Relaxed structures from a DFT study of P at the Σ7 (321)[-111] symmetric tilt grain boundary in fcc Rh

They can include metastable forms and reference structures, such as a clean host or a free molecule. Learned potentials proposed many of the starting structures, and made any amorphous part.

A periodic cell (1 P and 143 Rh atoms), relaxed in r2SCAN with the first 24 atoms held:
144
Lattice="8.7772 -4.1051 0 2.1943 8.2103 0 0 0 24.8754" pbc="T T T"
Rh 4.859 -0.434 0.525
Rh 2.664 3.671 0.525
Rh 9.247 3.671 0.525
Rh 2.851 1.184 0.847
Rh 9.433 1.184 0.847
Rh 7.239 5.289 0.847
Rh 9.316 -1.677 1.377
Rh 7.122 2.428 1.377
Rh 4.928 6.534 1.377
Rh 0.515 -0.152 1.903
Rh 7.097 -0.152 1.903
Rh 4.903 3.953 1.903
Rh 3.806 -0.152 22.973
Rh 1.611 3.953 22.973
Rh 8.194 3.953 22.973
Rh 6.025 -1.676 23.498
Rh 3.831 2.429 23.498
Rh 10.413 2.429 23.498
Rh 8.336 -2.921 24.029
Rh 6.142 1.184 24.029
Rh 3.947 5.289 24.029
Rh 1.568 -0.434 24.351
Rh 8.15 -0.434 24.351
Rh 5.956 3.671 24.351
Rh 7.132 -2.774 2.425
Rh 4.939 1.333 2.426
Rh 2.745 5.437 2.43
Rh 4.923 -1.331 2.949
Rh 2.729 2.777 2.949
Rh 9.311 2.772 2.947
Rh 2.727 0.145 3.42
Rh 9.31 0.141 3.415
Rh 7.113 4.245 3.412
Rh 0.542 1.615 3.936
Rh 7.121 1.615 3.937
Rh 4.928 5.718 3.944
Rh 7.125 -1.029 4.442
Rh 4.926 3.081 4.449
Rh 2.735 7.183 4.441
Rh 4.93 0.434 4.971
Rh 2.734 4.539 4.981
Rh 9.322 4.535 4.969
Rh 4.929 -2.213 5.474
Rh 2.734 1.893 5.476
Rh 9.315 1.892 5.469
Rh 2.723 -0.747 5.958
Rh 9.31 -0.738 5.955
Rh 7.114 3.36 5.958
Rh 0.546 0.738 6.487
Rh 7.107 0.735 6.483
Rh 4.934 4.841 6.505
Rh 7.119 -1.897 6.976
Rh 4.917 2.211 6.98
Rh 2.732 6.302 7.007
Rh 4.911 -0.441 7.481
Rh 2.735 3.681 7.53
Rh 9.306 3.672 7.47
Rh 2.727 1.009 7.992
Rh 9.306 1.023 8.016
Rh 7.114 5.127 8.009
Rh 9.31 -1.616 8.497
Rh 7.11 2.496 8.509
Rh 4.893 6.558 8.556
Rh 0.55 -0.155 9.039
Rh 7.126 -0.141 9.026
Rh 4.911 3.978 9.066
P 2.527 5.593 9.391
Rh 7.13 -2.773 9.502
Rh 4.937 1.332 9.493
Rh 4.938 -1.329 10.005
Rh 2.72 2.742 10.005
Rh 9.324 2.767 10.021
Rh 9.342 0.137 10.516
Rh 2.778 0.164 10.548
Rh 7.15 4.267 10.546
Rh 0.55 1.681 11.077
Rh 7.137 1.675 11.061
Rh 5.006 5.833 11.115
Rh 2.682 7.081 11.544
Rh 7.008 -1.198 11.612
Rh 4.819 2.919 11.602
Rh 2.84 4.607 11.735
Rh 5.016 0.434 11.911
Rh 9.408 4.529 11.916
Rh 8.331 0.424 12.945
Rh 1.75 0.455 12.969
Rh 6.145 4.528 12.97
Rh 3.755 -1.184 13.302
Rh 8.134 2.901 13.274
Rh 1.614 2.979 13.255
Rh 6.063 -2.433 13.825
Rh 3.868 1.671 13.822
Rh 1.696 5.768 13.757
Rh 6.088 0.149 14.329
Rh 3.876 4.267 14.278
Rh 10.474 4.253 14.33
Rh 8.259 -1.335 14.842
Rh 6.046 2.771 14.861
Rh 3.85 6.882 14.854
Rh 1.669 1.336 15.377
Rh 8.258 1.325 15.374
Rh 6.057 5.43 15.384
Rh 3.868 -0.141 15.844
Rh 1.679 3.966 15.83
Rh 8.256 3.959 15.841
Rh 6.057 -1.613 16.368
Rh 3.857 2.496 16.365
Rh 10.437 2.488 16.353
Rh 8.243 -3.08 16.868
Rh 6.047 1.024 16.871
Rh 3.852 5.126 16.864
Rh 1.655 -0.437 17.394
Rh 8.24 -0.437 17.394
Rh 6.043 3.668 17.399
Rh 1.654 2.212 17.899
Rh 8.238 2.207 17.896
Rh 6.043 6.313 17.899
Rh 3.856 0.741 18.382
Rh 1.662 4.844 18.375
Rh 8.246 4.843 18.382
Rh 6.04 -0.743 18.921
Rh 3.844 3.365 18.92
Rh 10.428 3.362 18.915
Rh 8.241 -2.212 19.403
Rh 6.046 1.892 19.404
Rh 3.852 6 19.399
Rh 1.657 0.435 19.903
Rh 8.24 0.433 19.904
Rh 6.045 4.539 19.906
Rh 3.849 -1.025 20.429
Rh 1.655 3.079 20.431
Rh 8.238 3.078 20.429
Rh 6.039 -2.493 20.936
Rh 3.845 1.613 20.937
Rh 1.651 5.717 20.935
Rh 6.027 0.14 21.465
Rh 3.832 4.246 21.463
Rh 10.415 4.244 21.462
Rh 8.224 -1.332 21.926
Rh 6.029 2.775 21.926
Rh 3.834 6.879 21.924
Rh 1.651 1.331 22.447
Rh 8.235 1.331 22.446
Rh 6.04 5.437 22.448

A slab (1 P and 144 Rh atoms, net moment 10.4 μB), relaxed in r2SCAN with the first 24 atoms held:
145
Lattice="8.7772 -4.1051 0 2.1943 8.2103 0 0 0 36.84" pbc="T T F"
Rh 3.808 -0.15 16.514
Rh 1.614 3.955 16.514
Rh 8.196 3.955 16.514
Rh 6.025 -1.67 17.04
Rh 3.83 2.435 17.04
Rh 10.413 2.435 17.04
Rh 8.342 -2.913 17.57
Rh 6.148 1.192 17.57
Rh 3.953 5.297 17.57
Rh 1.571 -0.426 17.893
Rh 8.153 -0.427 17.893
Rh 5.959 3.678 17.893
Rh 4.862 -0.426 18.942
Rh 2.667 3.678 18.942
Rh 9.25 3.678 18.942
Rh 2.856 1.192 19.265
Rh 9.439 1.192 19.265
Rh 7.245 5.297 19.265
Rh 9.316 -1.67 19.795
Rh 7.122 2.435 19.795
Rh 4.927 6.54 19.795
Rh 0.517 -0.15 20.321
Rh 7.099 -0.15 20.321
Rh 4.905 3.955 20.321
Rh 1.697 0.466 6.492
Rh 8.28 0.466 6.492
Rh 6.086 4.572 6.492
Rh 3.847 -1.026 6.951
Rh 1.653 3.079 6.951
Rh 8.236 3.079 6.951
Rh 6.038 -2.503 7.415
Rh 3.844 1.602 7.415
Rh 1.65 5.707 7.415
Rh 6.043 0.14 7.869
Rh 3.849 4.245 7.869
Rh 10.431 4.245 7.868
Rh 8.215 -1.349 8.345
Rh 6.02 2.756 8.345
Rh 3.826 6.862 8.345
Rh 1.636 1.313 8.911
Rh 8.219 1.313 8.911
Rh 6.025 5.418 8.911
Rh 3.85 -0.137 9.418
Rh 1.655 3.968 9.418
Rh 8.238 3.968 9.418
Rh 6.048 -1.598 9.922
Rh 3.854 2.507 9.922
Rh 10.437 2.507 9.922
Rh 8.238 -3.061 10.416
Rh 6.044 1.044 10.416
Rh 3.849 5.149 10.416
Rh 1.643 -0.428 10.939
Rh 8.226 -0.428 10.939
Rh 6.031 3.677 10.939
Rh 1.642 2.211 11.424
Rh 8.226 2.211 11.424
Rh 6.031 6.316 11.424
Rh 3.842 0.738 11.919
Rh 1.648 4.844 11.919
Rh 8.231 4.843 11.919
Rh 6.029 -0.746 12.454
Rh 3.835 3.359 12.454
Rh 10.418 3.359 12.453
Rh 8.235 -2.212 12.944
Rh 6.04 1.893 12.944
Rh 3.846 5.998 12.944
Rh 1.652 0.436 13.453
Rh 8.235 0.436 13.453
Rh 6.041 4.541 13.453
Rh 3.846 -1.023 13.972
Rh 1.652 3.082 13.972
Rh 8.235 3.082 13.973
Rh 6.038 -2.489 14.482
Rh 3.843 1.616 14.482
Rh 1.649 5.722 14.482
Rh 6.024 0.14 15.004
Rh 3.83 4.245 15.004
Rh 10.412 4.245 15.004
Rh 8.221 -1.333 15.466
Rh 6.027 2.773 15.466
Rh 3.833 6.878 15.466
Rh 1.653 1.332 15.987
Rh 8.236 1.332 15.987
Rh 6.041 5.438 15.987
Rh 7.138 -2.771 20.845
Rh 2.751 5.439 20.849
Rh 4.944 1.333 20.852
Rh 4.93 -1.329 21.37
Rh 2.734 2.773 21.367
Rh 9.318 2.772 21.368
Rh 2.733 0.139 21.831
Rh 9.315 0.142 21.831
Rh 7.119 4.246 21.834
Rh 0.552 1.617 22.347
Rh 7.133 1.616 22.358
Rh 4.939 5.722 22.355
Rh 7.136 -1.018 22.868
Rh 4.942 3.083 22.864
Rh 2.749 7.186 22.865
Rh 4.943 0.438 23.391
Rh 2.748 4.538 23.383
Rh 9.332 4.553 23.364
Rh 4.941 -2.209 23.895
Rh 2.747 1.893 23.888
Rh 9.33 1.892 23.887
Rh 2.738 -0.747 24.382
Rh 9.318 -0.748 24.382
Rh 7.123 3.365 24.381
Rh 0.556 0.736 24.901
Rh 7.13 0.739 24.93
Rh 4.937 4.843 24.918
Rh 7.124 -1.891 25.416
Rh 4.934 2.214 25.418
Rh 2.735 6.312 25.417
Rh 9.324 3.694 25.848
Rh 4.932 -0.425 25.907
Rh 2.735 3.67 25.9
Rh 2.751 1.044 26.419
Rh 9.33 1.033 26.405
Rh 7.14 5.149 26.429
Rh 9.336 -1.61 26.914
Rh 7.141 2.505 26.922
Rh 4.949 6.615 26.92
Rh 0.568 -0.132 27.407
Rh 7.143 -0.134 27.45
Rh 4.941 3.965 27.425
Rh 7.113 -2.796 27.939
Rh 4.947 1.322 27.937
Rh 2.745 5.398 27.914
Rh 9.31 2.79 28.376
Rh 4.914 -1.341 28.494
Rh 2.723 2.758 28.518
Rh 9.316 0.114 28.988
Rh 2.774 0.158 28.963
Rh 7.102 4.265 28.968
Rh 0.526 1.572 29.43
Rh 4.914 5.702 29.432
Rh 7.197 1.626 29.573
Rh 7.104 -1.06 29.907
Rh 4.95 3.081 29.892
Rh 2.776 7.192 29.893
Rh 5.002 0.459 30.349
Rh 9.346 4.48 30.374
Rh 2.717 4.61 30.39
P 9.494 1.961 30.52

A slab (1 P and 143 Rh atoms, net moment 10.6 μB), relaxed in r2SCAN with the first 24 atoms held:
144
Lattice="8.7772 -4.1051 0 2.1943 8.2103 0 0 0 36.84" pbc="T T F"
Rh 3.808 -0.15 16.514
Rh 1.614 3.955 16.514
Rh 8.196 3.955 16.514
Rh 6.025 -1.67 17.04
Rh 3.83 2.435 17.04
Rh 10.413 2.435 17.04
Rh 8.342 -2.913 17.57
Rh 6.148 1.192 17.57
Rh 3.953 5.297 17.57
Rh 1.571 -0.426 17.893
Rh 8.153 -0.427 17.893
Rh 5.959 3.678 17.893
Rh 4.862 -0.426 18.942
Rh 2.667 3.678 18.942
Rh 9.25 3.678 18.942
Rh 2.856 1.192 19.265
Rh 9.439 1.192 19.265
Rh 7.245 5.297 19.265
Rh 9.316 -1.67 19.795
Rh 7.122 2.435 19.795
Rh 4.927 6.54 19.795
Rh 0.517 -0.15 20.321
Rh 7.099 -0.15 20.321
Rh 4.905 3.955 20.321
Rh 1.691 0.469 6.491
Rh 8.273 0.469 6.491
Rh 6.079 4.574 6.491
Rh 3.84 -1.023 6.95
Rh 1.646 3.082 6.95
Rh 8.229 3.082 6.95
Rh 6.032 -2.501 7.414
Rh 3.837 1.604 7.414
Rh 1.643 5.709 7.414
Rh 6.037 0.142 7.867
Rh 3.842 4.247 7.868
Rh 10.425 4.247 7.867
Rh 8.208 -1.347 8.344
Rh 6.014 2.758 8.344
Rh 3.82 6.864 8.344
Rh 1.63 1.314 8.91
Rh 8.213 1.314 8.91
Rh 6.019 5.42 8.91
Rh 3.844 -0.135 9.417
Rh 1.649 3.97 9.417
Rh 8.232 3.97 9.417
Rh 6.042 -1.596 9.921
Rh 3.848 2.509 9.921
Rh 10.431 2.509 9.921
Rh 8.233 -3.06 10.415
Rh 6.038 1.045 10.415
Rh 3.844 5.151 10.415
Rh 1.637 -0.426 10.938
Rh 8.22 -0.426 10.938
Rh 6.026 3.679 10.938
Rh 1.638 2.212 11.423
Rh 8.221 2.212 11.424
Rh 6.026 6.317 11.424
Rh 3.838 0.74 11.919
Rh 1.644 4.845 11.919
Rh 8.227 4.845 11.919
Rh 6.025 -0.745 12.453
Rh 3.831 3.361 12.453
Rh 10.414 3.361 12.453
Rh 8.231 -2.211 12.944
Rh 6.037 1.894 12.944
Rh 3.842 5.999 12.944
Rh 1.649 0.437 13.453
Rh 8.232 0.437 13.453
Rh 6.037 4.542 13.453
Rh 3.844 -1.022 13.972
Rh 1.649 3.083 13.972
Rh 8.232 3.083 13.972
Rh 6.035 -2.488 14.482
Rh 3.841 1.617 14.482
Rh 1.647 5.722 14.482
Rh 6.022 0.141 15.003
Rh 3.828 4.246 15.003
Rh 10.41 4.246 15.003
Rh 8.22 -1.332 15.466
Rh 6.025 2.773 15.466
Rh 3.831 6.878 15.466
Rh 1.652 1.333 15.987
Rh 8.235 1.333 15.987
Rh 6.04 5.438 15.987
Rh 7.139 -2.771 20.848
Rh 4.945 1.333 20.846
Rh 2.752 5.437 20.848
Rh 4.932 -1.333 21.368
Rh 2.737 2.775 21.367
Rh 9.318 2.774 21.368
Rh 2.736 0.142 21.825
Rh 9.317 0.14 21.833
Rh 7.121 4.247 21.831
Rh 7.136 1.618 22.35
Rh 0.555 1.62 22.352
Rh 4.944 5.724 22.357
Rh 7.141 -1.022 22.864
Rh 4.944 3.082 22.862
Rh 2.751 7.193 22.853
Rh 4.946 0.437 23.378
Rh 2.749 4.538 23.38
Rh 9.332 4.542 23.381
Rh 4.946 -2.212 23.889
Rh 2.749 1.892 23.889
Rh 9.328 1.893 23.89
Rh 2.748 -0.741 24.381
Rh 9.324 -0.744 24.389
Rh 7.126 3.358 24.379
Rh 0.552 0.744 24.921
Rh 7.139 0.741 24.915
Rh 4.941 4.842 24.915
Rh 7.134 -1.896 25.409
Rh 4.932 2.206 25.413
Rh 2.746 6.333 25.357
Rh 4.949 -0.424 25.895
Rh 2.743 3.676 25.89
Rh 9.327 3.674 25.893
Rh 2.754 1.026 26.412
Rh 9.343 1.045 26.428
Rh 7.144 5.15 26.417
Rh 9.35 -1.592 26.929
Rh 7.145 2.504 26.914
Rh 4.958 6.606 26.909
Rh 0.564 -0.155 27.424
Rh 7.151 -0.139 27.417
Rh 4.956 3.959 27.409
Rh 7.126 -2.794 27.919
Rh 4.92 1.316 27.938
Rh 2.729 5.428 27.891
Rh 4.949 -1.334 28.472
Rh 2.727 2.758 28.507
Rh 9.291 2.768 28.477
Rh 2.745 0.118 28.973
Rh 9.373 0.147 29.038
Rh 7.128 4.252 28.97
Rh 0.537 1.585 29.421
Rh 7.14 1.599 29.421
Rh 4.951 5.705 29.424
Rh 7.148 -1.029 29.884
Rh 4.932 3.082 29.906
Rh 2.729 7.154 29.895
P 2.956 4.576 30.02
Rh 4.996 0.448 30.342
Rh 9.359 4.569 30.339

A slab (1 P and 144 Rh atoms, net moment 10.3 μB), relaxed in r2SCAN with the first 24 atoms held:
145
Lattice="8.7772 -4.1051 0 2.1943 8.2103 0 0 0 36.84" pbc="T T F"
Rh 3.808 -0.15 16.514
Rh 1.614 3.955 16.514
Rh 8.196 3.955 16.514
Rh 6.025 -1.67 17.04
Rh 3.83 2.435 17.04
Rh 10.413 2.435 17.04
Rh 8.342 -2.913 17.57
Rh 6.148 1.192 17.57
Rh 3.953 5.297 17.57
Rh 1.571 -0.426 17.893
Rh 8.153 -0.427 17.893
Rh 5.959 3.678 17.893
Rh 4.862 -0.426 18.942
Rh 2.667 3.678 18.942
Rh 9.25 3.678 18.942
Rh 2.856 1.192 19.265
Rh 9.439 1.192 19.265
Rh 7.245 5.297 19.265
Rh 9.316 -1.67 19.795
Rh 7.122 2.435 19.795
Rh 4.927 6.54 19.795
Rh 0.517 -0.15 20.321
Rh 7.099 -0.15 20.321
Rh 4.905 3.955 20.321
Rh 1.697 0.467 6.492
Rh 8.279 0.467 6.492
Rh 6.085 4.572 6.492
Rh 3.846 -1.025 6.951
Rh 1.652 3.08 6.951
Rh 8.235 3.08 6.951
Rh 6.038 -2.503 7.415
Rh 3.843 1.603 7.415
Rh 1.649 5.708 7.415
Rh 6.042 0.14 7.869
Rh 3.848 4.245 7.869
Rh 10.431 4.245 7.869
Rh 8.214 -1.349 8.345
Rh 6.02 2.757 8.345
Rh 3.825 6.862 8.345
Rh 1.636 1.313 8.911
Rh 8.219 1.313 8.911
Rh 6.024 5.418 8.911
Rh 3.849 -0.137 9.418
Rh 1.655 3.968 9.418
Rh 8.238 3.968 9.418
Rh 6.048 -1.598 9.922
Rh 3.853 2.508 9.922
Rh 10.436 2.508 9.922
Rh 8.238 -3.061 10.416
Rh 6.043 1.044 10.416
Rh 3.849 5.149 10.416
Rh 1.642 -0.428 10.939
Rh 8.225 -0.428 10.939
Rh 6.031 3.677 10.939
Rh 1.642 2.211 11.424
Rh 8.225 2.211 11.424
Rh 6.031 6.316 11.424
Rh 3.842 0.739 11.92
Rh 1.648 4.844 11.919
Rh 8.231 4.844 11.92
Rh 6.029 -0.746 12.454
Rh 3.834 3.36 12.454
Rh 10.417 3.36 12.454
Rh 8.234 -2.212 12.944
Rh 6.04 1.893 12.944
Rh 3.846 5.998 12.944
Rh 1.652 0.436 13.453
Rh 8.235 0.436 13.453
Rh 6.04 4.541 13.453
Rh 3.846 -1.023 13.973
Rh 1.652 3.082 13.973
Rh 8.235 3.082 13.972
Rh 6.037 -2.489 14.483
Rh 3.843 1.617 14.482
Rh 1.649 5.722 14.482
Rh 6.024 0.141 15.004
Rh 3.83 4.246 15.004
Rh 10.412 4.246 15.004
Rh 8.221 -1.332 15.466
Rh 6.027 2.773 15.466
Rh 3.832 6.878 15.466
Rh 1.653 1.333 15.987
Rh 8.236 1.333 15.987
Rh 6.041 5.438 15.987
Rh 7.139 -2.771 20.847
Rh 4.944 1.334 20.848
Rh 2.751 5.437 20.847
Rh 4.931 -1.331 21.37
Rh 2.736 2.776 21.371
Rh 9.317 2.774 21.367
Rh 2.732 0.142 21.829
Rh 9.316 0.14 21.834
Rh 7.122 4.248 21.832
Rh 0.552 1.618 22.352
Rh 7.13 1.616 22.353
Rh 4.942 5.721 22.351
Rh 7.137 -1.023 22.867
Rh 4.942 3.083 22.863
Rh 2.752 7.189 22.859
Rh 4.942 0.437 23.382
Rh 2.75 4.542 23.388
Rh 9.332 4.547 23.385
Rh 4.945 -2.21 23.897
Rh 2.747 1.89 23.892
Rh 9.33 1.904 23.872
Rh 2.737 -0.748 24.378
Rh 9.319 -0.744 24.378
Rh 7.126 3.361 24.381
Rh 0.551 0.734 24.917
Rh 7.13 0.743 24.917
Rh 4.947 4.841 24.919
Rh 7.128 -1.89 25.424
Rh 4.932 2.211 25.413
Rh 2.746 6.302 25.394
Rh 4.932 -0.425 25.899
Rh 2.736 3.671 25.905
Rh 9.324 3.682 25.894
Rh 2.746 1.036 26.425
Rh 9.336 1.054 26.376
Rh 7.146 5.153 26.429
Rh 9.336 -1.609 26.903
Rh 7.146 2.51 26.916
Rh 4.948 6.605 26.918
Rh 0.563 -0.153 27.406
Rh 7.136 -0.138 27.44
Rh 4.943 3.974 27.421
Rh 7.133 -2.779 27.948
Rh 4.92 1.308 27.929
Rh 2.728 5.412 27.937
Rh 4.944 -1.344 28.496
Rh 2.746 2.746 28.474
Rh 9.31 2.789 28.464
Rh 9.311 0.2 28.905
Rh 2.755 0.122 28.965
Rh 7.13 4.266 28.975
Rh 7.098 1.646 29.426
Rh 4.915 5.696 29.429
Rh 0.578 1.568 29.508
Rh 4.937 3.093 29.882
Rh 2.744 7.181 29.884
Rh 7.215 -0.986 29.999
Rh 4.996 0.461 30.346
Rh 2.68 4.514 30.409
Rh 9.348 4.543 30.361
P 9.484 -0.789 30.921

A slab (1 P and 143 Rh atoms, net moment 2.2 μB), relaxed in r2SCAN with the first 24 atoms held:
144
Lattice="8.7772 -4.1051 0 2.1943 8.2103 0 0 0 36.84" pbc="T T F"
Rh 3.808 -0.15 16.514
Rh 1.614 3.955 16.514
Rh 8.196 3.955 16.514
Rh 6.025 -1.67 17.04
Rh 3.83 2.435 17.04
Rh 10.413 2.435 17.04
Rh 8.342 -2.913 17.57
Rh 6.148 1.192 17.57
Rh 3.953 5.297 17.57
Rh 1.571 -0.426 17.893
Rh 8.153 -0.427 17.893
Rh 5.959 3.678 17.893
Rh 4.862 -0.426 18.942
Rh 2.667 3.678 18.942
Rh 9.25 3.678 18.942
Rh 2.856 1.192 19.265
Rh 9.439 1.192 19.265
Rh 7.245 5.297 19.265
Rh 9.316 -1.67 19.795
Rh 7.122 2.435 19.795
Rh 4.927 6.54 19.795
Rh 0.517 -0.15 20.321
Rh 7.099 -0.15 20.321
Rh 4.905 3.955 20.321
Rh 1.691 0.469 6.491
Rh 8.273 0.469 6.491
Rh 6.079 4.574 6.491
Rh 3.84 -1.023 6.95
Rh 1.646 3.082 6.95
Rh 8.229 3.082 6.95
Rh 6.032 -2.501 7.414
Rh 3.837 1.604 7.414
Rh 1.643 5.709 7.414
Rh 6.037 0.142 7.867
Rh 3.842 4.247 7.868
Rh 10.425 4.247 7.867
Rh 8.208 -1.347 8.344
Rh 6.014 2.758 8.344
Rh 3.82 6.864 8.344
Rh 1.63 1.314 8.91
Rh 8.213 1.314 8.91
Rh 6.019 5.42 8.91
Rh 3.844 -0.135 9.417
Rh 1.649 3.97 9.417
Rh 8.232 3.97 9.417
Rh 6.042 -1.596 9.921
Rh 3.848 2.509 9.921
Rh 10.431 2.509 9.921
Rh 8.233 -3.06 10.415
Rh 6.038 1.045 10.415
Rh 3.844 5.151 10.415
Rh 1.637 -0.426 10.938
Rh 8.22 -0.426 10.938
Rh 6.026 3.679 10.938
Rh 1.638 2.212 11.423
Rh 8.221 2.212 11.424
Rh 6.026 6.317 11.424
Rh 3.838 0.74 11.919
Rh 1.644 4.845 11.919
Rh 8.227 4.845 11.919
Rh 6.025 -0.745 12.453
Rh 3.831 3.361 12.453
Rh 10.414 3.361 12.453
Rh 8.231 -2.211 12.944
Rh 6.037 1.894 12.944
Rh 3.842 5.999 12.944
Rh 1.649 0.437 13.453
Rh 8.232 0.437 13.453
Rh 6.037 4.542 13.453
Rh 3.844 -1.022 13.972
Rh 1.649 3.083 13.972
Rh 8.232 3.083 13.972
Rh 6.035 -2.488 14.482
Rh 3.841 1.617 14.482
Rh 1.647 5.722 14.482
Rh 6.022 0.141 15.003
Rh 3.828 4.246 15.003
Rh 10.41 4.246 15.003
Rh 8.22 -1.332 15.466
Rh 6.025 2.773 15.466
Rh 3.831 6.878 15.466
Rh 1.652 1.333 15.987
Rh 8.235 1.333 15.987
Rh 6.04 5.438 15.987
Rh 7.139 -2.771 20.848
Rh 4.945 1.333 20.846
Rh 2.752 5.437 20.848
Rh 4.932 -1.333 21.368
Rh 2.737 2.775 21.367
Rh 9.318 2.774 21.368
Rh 2.736 0.142 21.825
Rh 9.317 0.14 21.833
Rh 7.121 4.247 21.831
Rh 7.136 1.618 22.35
Rh 0.555 1.62 22.352
Rh 4.944 5.724 22.357
Rh 7.141 -1.022 22.864
Rh 4.944 3.082 22.862
Rh 2.751 7.193 22.853
Rh 4.946 0.437 23.378
Rh 2.749 4.538 23.38
Rh 9.332 4.542 23.381
Rh 4.946 -2.212 23.889
Rh 2.749 1.892 23.889
Rh 9.328 1.893 23.89
Rh 2.748 -0.741 24.381
Rh 9.324 -0.744 24.389
Rh 7.126 3.358 24.379
Rh 0.552 0.744 24.921
Rh 7.139 0.741 24.915
Rh 4.941 4.842 24.915
Rh 7.134 -1.896 25.409
Rh 4.932 2.206 25.413
Rh 2.746 6.333 25.357
Rh 4.949 -0.424 25.895
Rh 2.743 3.676 25.89
Rh 9.327 3.674 25.893
Rh 2.754 1.026 26.412
Rh 9.343 1.045 26.428
Rh 7.144 5.15 26.417
Rh 9.35 -1.592 26.929
Rh 7.145 2.504 26.914
Rh 4.958 6.606 26.909
Rh 0.564 -0.155 27.424
Rh 7.151 -0.139 27.417
Rh 4.956 3.959 27.409
Rh 7.126 -2.794 27.919
Rh 4.92 1.316 27.938
Rh 2.729 5.428 27.891
Rh 4.949 -1.334 28.472
Rh 2.727 2.758 28.507
Rh 9.291 2.768 28.477
Rh 2.745 0.118 28.973
Rh 9.373 0.147 29.038
Rh 7.128 4.252 28.97
Rh 0.537 1.585 29.421
Rh 7.14 1.599 29.421
Rh 4.951 5.705 29.424
Rh 7.148 -1.029 29.884
Rh 4.932 3.082 29.906
Rh 2.729 7.154 29.895
P 2.956 4.576 30.02
Rh 4.996 0.448 30.342
Rh 9.359 4.569 30.339

A slab (1 P and 144 Rh atoms, net moment 2.3 μB), relaxed in r2SCAN with the first 24 atoms held:
145
Lattice="8.7772 -4.1051 0 2.1943 8.2103 0 0 0 36.84" pbc="T T F"
Rh 3.808 -0.15 16.514
Rh 1.614 3.955 16.514
Rh 8.196 3.955 16.514
Rh 6.025 -1.67 17.04
Rh 3.83 2.435 17.04
Rh 10.413 2.435 17.04
Rh 8.342 -2.913 17.57
Rh 6.148 1.192 17.57
Rh 3.953 5.297 17.57
Rh 1.571 -0.426 17.893
Rh 8.153 -0.427 17.893
Rh 5.959 3.678 17.893
Rh 4.862 -0.426 18.942
Rh 2.667 3.678 18.942
Rh 9.25 3.678 18.942
Rh 2.856 1.192 19.265
Rh 9.439 1.192 19.265
Rh 7.245 5.297 19.265
Rh 9.316 -1.67 19.795
Rh 7.122 2.435 19.795
Rh 4.927 6.54 19.795
Rh 0.517 -0.15 20.321
Rh 7.099 -0.15 20.321
Rh 4.905 3.955 20.321
Rh 1.697 0.466 6.492
Rh 8.28 0.466 6.492
Rh 6.086 4.572 6.492
Rh 3.847 -1.026 6.951
Rh 1.653 3.079 6.951
Rh 8.236 3.079 6.951
Rh 6.038 -2.503 7.415
Rh 3.844 1.602 7.415
Rh 1.65 5.707 7.415
Rh 6.043 0.14 7.869
Rh 3.849 4.245 7.869
Rh 10.431 4.245 7.868
Rh 8.215 -1.349 8.345
Rh 6.02 2.756 8.345
Rh 3.826 6.862 8.345
Rh 1.636 1.313 8.911
Rh 8.219 1.313 8.911
Rh 6.025 5.418 8.911
Rh 3.85 -0.137 9.418
Rh 1.655 3.968 9.418
Rh 8.238 3.968 9.418
Rh 6.048 -1.598 9.922
Rh 3.854 2.507 9.922
Rh 10.437 2.507 9.922
Rh 8.238 -3.061 10.416
Rh 6.044 1.044 10.416
Rh 3.849 5.149 10.416
Rh 1.643 -0.428 10.939
Rh 8.226 -0.428 10.939
Rh 6.031 3.677 10.939
Rh 1.642 2.211 11.424
Rh 8.226 2.211 11.424
Rh 6.031 6.316 11.424
Rh 3.842 0.738 11.919
Rh 1.648 4.844 11.919
Rh 8.231 4.843 11.919
Rh 6.029 -0.746 12.454
Rh 3.835 3.359 12.454
Rh 10.418 3.359 12.453
Rh 8.235 -2.212 12.944
Rh 6.04 1.893 12.944
Rh 3.846 5.998 12.944
Rh 1.652 0.436 13.453
Rh 8.235 0.436 13.453
Rh 6.041 4.541 13.453
Rh 3.846 -1.023 13.972
Rh 1.652 3.082 13.972
Rh 8.235 3.082 13.973
Rh 6.038 -2.489 14.482
Rh 3.843 1.616 14.482
Rh 1.649 5.722 14.482
Rh 6.024 0.14 15.004
Rh 3.83 4.245 15.004
Rh 10.412 4.245 15.004
Rh 8.221 -1.333 15.466
Rh 6.027 2.773 15.466
Rh 3.833 6.878 15.466
Rh 1.653 1.332 15.987
Rh 8.236 1.332 15.987
Rh 6.041 5.438 15.987
Rh 7.138 -2.771 20.845
Rh 2.751 5.439 20.849
Rh 4.944 1.333 20.852
Rh 4.93 -1.329 21.37
Rh 2.734 2.773 21.367
Rh 9.318 2.772 21.368
Rh 2.733 0.139 21.831
Rh 9.315 0.142 21.831
Rh 7.119 4.246 21.834
Rh 0.552 1.617 22.347
Rh 7.133 1.616 22.358
Rh 4.939 5.722 22.355
Rh 7.136 -1.018 22.868
Rh 4.942 3.083 22.864
Rh 2.749 7.186 22.865
Rh 4.943 0.438 23.391
Rh 2.748 4.538 23.383
Rh 9.332 4.553 23.364
Rh 4.941 -2.209 23.895
Rh 2.747 1.893 23.888
Rh 9.33 1.892 23.887
Rh 2.738 -0.747 24.382
Rh 9.318 -0.748 24.382
Rh 7.123 3.365 24.381
Rh 0.556 0.736 24.901
Rh 7.13 0.739 24.93
Rh 4.937 4.843 24.918
Rh 7.124 -1.891 25.416
Rh 4.934 2.214 25.418
Rh 2.735 6.312 25.417
Rh 9.324 3.694 25.848
Rh 4.932 -0.425 25.907
Rh 2.735 3.67 25.9
Rh 2.751 1.044 26.419
Rh 9.33 1.033 26.405
Rh 7.14 5.149 26.429
Rh 9.336 -1.61 26.914
Rh 7.141 2.505 26.922
Rh 4.949 6.615 26.92
Rh 0.568 -0.132 27.407
Rh 7.143 -0.134 27.45
Rh 4.941 3.965 27.425
Rh 7.113 -2.796 27.939
Rh 4.947 1.322 27.937
Rh 2.745 5.398 27.914
Rh 9.31 2.79 28.376
Rh 4.914 -1.341 28.494
Rh 2.723 2.758 28.518
Rh 9.316 0.114 28.988
Rh 2.774 0.158 28.963
Rh 7.102 4.265 28.968
Rh 0.526 1.572 29.43
Rh 4.914 5.702 29.432
Rh 7.197 1.626 29.573
Rh 7.104 -1.06 29.907
Rh 4.95 3.081 29.892
Rh 2.776 7.192 29.893
Rh 5.002 0.459 30.349
Rh 9.346 4.48 30.374
Rh 2.717 4.61 30.39
P 9.494 1.961 30.52
